Relaxed structures from a DFT study of the Mo-terminated A15 Mo3Si(001) / 7 O atoms per nm² / Mo2Si-terminated A15 Mo3Si(001) junction

They can include metastable forms and reference structures, such as a clean host or a free molecule. Learned potentials proposed many of the starting structures, and made any amorphous part.

One of the parted halves (Mo43O2Si15), relaxed in r2SCAN with the first 24 atoms held:
60
Lattice="6.9069 0 0 -3.4535 10.3604 0 0 0 35" pbc="T T F"
Mo 1.741 1.634 24.103
Mo 5.194 5.088 24.103
Mo 1.741 8.541 24.103
Mo 6.058 0.771 25.324
Mo 4.331 2.498 25.324
Si 0.014 3.361 25.324
Mo 2.604 4.225 25.324
Mo 0.878 5.951 25.324
Si 3.468 6.815 25.324
Mo -0.849 7.678 25.324
Mo -2.576 9.405 25.324
Si 0.014 10.268 25.324
Mo 1.741 1.634 26.545
Mo 5.194 5.088 26.545
Mo 1.741 8.541 26.545
Mo 4.331 0.771 27.766
Mo 6.058 2.498 27.766
Si 3.468 3.361 27.766
Mo 0.878 4.225 27.766
Mo 2.604 5.951 27.766
Si 0.014 6.815 27.766
Mo 4.331 7.678 27.766
Mo -0.849 9.405 27.766
Si 3.468 10.268 27.766
O 3.176 7.119 16.521
Mo 1.789 8.507 16.928
O -0.829 4.192 17.216
Si -0.019 6.952 18.049
Si 3.437 10.309 18.036
Mo 4.337 0.765 18.135
Si 3.358 3.363 18.125
Mo 2.514 5.954 18.09
Mo -2.57 7.789 18.074
Mo 5.986 2.44 18.16
Mo 0.918 4.237 18.159
Mo -0.861 9.414 18.159
Mo 5.177 5.123 18.903
Mo 1.696 1.629 19.038
Mo 1.743 8.556 19.243
Si 3.492 6.795 20.416
Mo 6.039 0.743 20.507
Mo 4.342 2.507 20.484
Si 0.018 3.359 20.453
Mo 2.62 4.233 20.507
Mo 0.881 5.97 20.473
Mo -0.848 7.681 20.486
Mo -2.612 9.394 20.487
Si -0.018 10.292 20.467
Mo 5.202 5.08 21.526
Mo 1.733 1.639 21.564
Mo 1.725 8.533 21.681
Mo 4.318 0.768 22.897
Mo 6.063 2.503 22.888
Si 3.475 3.361 22.913
Mo 0.875 4.219 22.882
Mo 2.614 5.956 22.883
Si -0.002 6.794 22.919
Mo 4.324 7.666 22.888
Mo -0.847 9.409 22.892
Si 3.479 10.277 22.921

One of the parted halves (Mo38O4Si12), relaxed in r2SCAN with the first 24 atoms held:
54
Lattice="6.9069 0 0 -3.4535 10.3604 0 0 0 35" pbc="T T F"
Mo 1.727 1.727 6.5
Mo -1.727 5.18 6.5
Mo 1.727 8.634 6.5
Si 0 0 7.721
Mo 4.317 0.863 7.721
Mo -0.863 2.59 7.721
Si 3.453 3.453 7.721
Mo 0.863 4.317 7.721
Mo 2.59 6.044 7.721
Si 0 6.907 7.721
Mo -2.59 7.77 7.721
Mo -0.863 9.497 7.721
Mo 1.727 1.727 8.942
Mo -1.727 5.18 8.942
Mo 1.727 8.634 8.942
Si 3.453 0 10.163
Mo 6.044 0.863 10.163
Mo 4.317 2.59 10.163
Si 0 3.453 10.163
Mo 2.59 4.317 10.163
Mo 0.863 6.044 10.163
Si 3.453 6.907 10.163
Mo -0.863 7.77 10.163
Mo -2.59 9.497 10.163
Mo 1.738 1.724 11.389
Mo 5.175 5.181 11.381
Mo 1.732 8.628 11.512
Mo 4.328 0.855 12.606
Mo -0.843 2.578 12.575
Si 3.462 3.455 12.633
Mo 0.842 4.329 12.578
Mo 2.583 6.037 12.577
Mo -2.572 7.744 12.593
Mo -0.882 9.521 12.624
Si 3.439 10.328 12.648
Si 0.013 6.941 12.667
Mo 1.756 1.77 13.832
Mo 5.159 5.162 13.823
Mo 1.762 8.595 14.073
Mo 6.161 1.002 14.99
Mo 4.41 2.559 14.992
Si 0.013 3.468 15.04
Mo 2.545 4.374 14.976
Mo 0.821 5.927 14.993
Si 3.395 6.89 15.013
Mo -2.518 9.475 14.995
Si 3.526 0.155 15.07
Mo -0.998 7.761 15.064
O 0.508 9.051 15.786
Mo 1.877 1.781 16.221
Mo 5.077 5.101 16.207
O 0.501 0.419 16.578
O 3.517 3.528 16.587
O -0.453 6.445 16.601

One of the parted halves (Mo43OSi15), relaxed in r2SCAN with the first 24 atoms held:
59
Lattice="6.9069 0 0 -3.4535 10.3604 0 0 0 35" pbc="T T F"
Mo 1.741 1.634 24.103
Mo 5.194 5.088 24.103
Mo 1.741 8.541 24.103
Mo 6.058 0.771 25.324
Mo 4.331 2.498 25.324
Si 0.014 3.361 25.324
Mo 2.604 4.225 25.324
Mo 0.878 5.951 25.324
Si 3.468 6.815 25.324
Mo -0.849 7.678 25.324
Mo -2.576 9.405 25.324
Si 0.014 10.268 25.324
Mo 1.741 1.634 26.545
Mo 5.194 5.088 26.545
Mo 1.741 8.541 26.545
Mo 4.331 0.771 27.766
Mo 6.058 2.498 27.766
Si 3.468 3.361 27.766
Mo 0.878 4.225 27.766
Mo 2.604 5.951 27.766
Si 0.014 6.815 27.766
Mo 4.331 7.678 27.766
Mo -0.849 9.405 27.766
Si 3.468 10.268 27.766
O 3.17 7.09 16.547
Mo 1.803 8.514 16.93
Si -0.039 6.828 18.021
Si -3.427 10.314 18.009
Mo 4.387 0.773 18.145
Si 3.452 3.364 18.078
Mo 2.501 5.925 18.087
Mo -2.566 7.781 18.082
Mo 6.018 2.501 18.201
Mo 0.877 4.217 18.2
Mo -0.816 9.382 18.15
Mo 1.742 1.622 19.012
Mo 5.177 5.111 19.032
Mo 1.741 8.541 19.232
Si 3.498 6.782 20.403
Mo 6.041 0.749 20.487
Mo 4.325 2.511 20.492
Si 0.013 3.356 20.478
Mo 2.599 4.22 20.498
Mo 0.88 5.98 20.475
Mo -0.83 7.699 20.484
Mo -2.608 9.394 20.472
Si -0.01 10.297 20.46
Mo 1.729 1.632 21.559
Mo 5.198 5.092 21.555
Mo 1.742 8.54 21.675
Mo 4.322 0.766 22.895
Mo 6.057 2.505 22.896
Si 3.467 3.359 22.901
Mo 0.875 4.221 22.891
Mo 2.614 5.954 22.881
Si 0.006 6.801 22.916
Mo 4.328 7.67 22.881
Mo -0.846 9.41 22.887
Si 3.477 10.281 22.914

One of the parted halves (Mo38O2Si12), relaxed in r2SCAN with the first 24 atoms held:
52
Lattice="6.9069 0 0 -3.4535 10.3604 0 0 0 35" pbc="T T F"
Mo 1.727 1.727 6.5
Mo -1.727 5.18 6.5
Mo 1.727 8.634 6.5
Si 0 0 7.721
Mo 4.317 0.863 7.721
Mo -0.863 2.59 7.721
Si 3.453 3.453 7.721
Mo 0.863 4.317 7.721
Mo 2.59 6.044 7.721
Si 0 6.907 7.721
Mo -2.59 7.77 7.721
Mo -0.863 9.497 7.721
Mo 1.727 1.727 8.942
Mo -1.727 5.18 8.942
Mo 1.727 8.634 8.942
Si 3.453 0 10.163
Mo 6.044 0.863 10.163
Mo 4.317 2.59 10.163
Si 0 3.453 10.163
Mo 2.59 4.317 10.163
Mo 0.863 6.044 10.163
Si 3.453 6.907 10.163
Mo -0.863 7.77 10.163
Mo -2.59 9.497 10.163
Mo 1.733 1.735 11.382
Mo -1.724 5.183 11.381
Mo 1.724 8.625 11.504
Mo 4.304 0.862 12.587
Mo -0.857 2.587 12.613
Mo 0.845 4.317 12.607
Mo 2.603 6.023 12.588
Mo -2.578 7.746 12.596
Mo -0.881 9.517 12.59
Si 3.436 10.344 12.58
Si 3.463 3.456 12.662
Si 0.022 6.932 12.655
Mo 1.756 1.736 13.842
Mo 5.172 5.172 13.833
Mo 1.707 8.63 14.05
Mo 6.074 0.886 14.919
Mo -2.563 9.514 14.896
Mo 4.386 2.557 15.037
Mo 2.568 4.381 15.035
Mo 0.844 5.973 14.996
Si 3.402 6.928 15.02
Mo -0.982 7.772 14.999
Si 3.492 0.017 15.073
Si 0.029 3.421 15.119
Mo 1.635 1.619 16.134
Mo 5.158 5.181 16.202
O 3.783 3.778 16.628
O -0.384 6.568 16.583

One of the parted halves (Mo43O3Si15), relaxed in r2SCAN with the first 24 atoms held:
61
Lattice="6.9069 0 0 -3.4535 10.3604 0 0 0 35" pbc="T T F"
Mo 1.741 1.634 24.103
Mo 5.194 5.088 24.103
Mo 1.741 8.541 24.103
Mo 6.058 0.771 25.324
Mo 4.331 2.498 25.324
Si 0.014 3.361 25.324
Mo 2.604 4.225 25.324
Mo 0.878 5.951 25.324
Si 3.468 6.815 25.324
Mo -0.849 7.678 25.324
Mo -2.576 9.405 25.324
Si 0.014 10.268 25.324
Mo 1.741 1.634 26.545
Mo 5.194 5.088 26.545
Mo 1.741 8.541 26.545
Mo 4.331 0.771 27.766
Mo 6.058 2.498 27.766
Si 3.468 3.361 27.766
Mo 0.878 4.225 27.766
Mo 2.604 5.951 27.766
Si 0.014 6.815 27.766
Mo 4.331 7.678 27.766
Mo -0.849 9.405 27.766
Si 3.468 10.268 27.766
O 3.195 7.073 16.506
Mo 1.84 8.461 16.924
O 2.576 0.793 17.185
O -0.838 4.204 17.208
Mo 4.343 0.807 18.108
Mo 2.503 5.968 18.105
Si -0.036 6.955 18.059
Mo 4.315 7.77 18.1
Mo -0.88 9.376 18.123
Si 3.324 10.297 18.075
Mo 6.015 2.466 18.155
Si 3.383 3.47 18.16
Mo 0.915 4.261 18.168
Mo 1.677 1.646 18.91
Mo -1.705 5.142 18.934
Mo 1.713 8.557 19.247
Si 3.485 6.797 20.436
Si -0.021 10.297 20.437
Mo 6.063 0.75 20.515
Mo 4.344 2.499 20.483
Si 0.018 3.366 20.466
Mo 2.615 4.231 20.517
Mo 0.881 5.972 20.492
Mo -0.847 7.669 20.501
Mo -2.599 9.392 20.481
Mo 1.752 1.637 21.544
Mo 5.197 5.074 21.538
Mo 1.731 8.548 21.683
Mo 4.322 0.765 22.888
Mo 6.066 2.501 22.891
Si 3.471 3.354 22.919
Mo 0.875 4.216 22.889
Mo 2.617 5.957 22.888
Si 0.004 6.797 22.927
Mo 4.325 7.668 22.894
Mo -0.842 9.411 22.884
Si -3.419 10.28 22.925
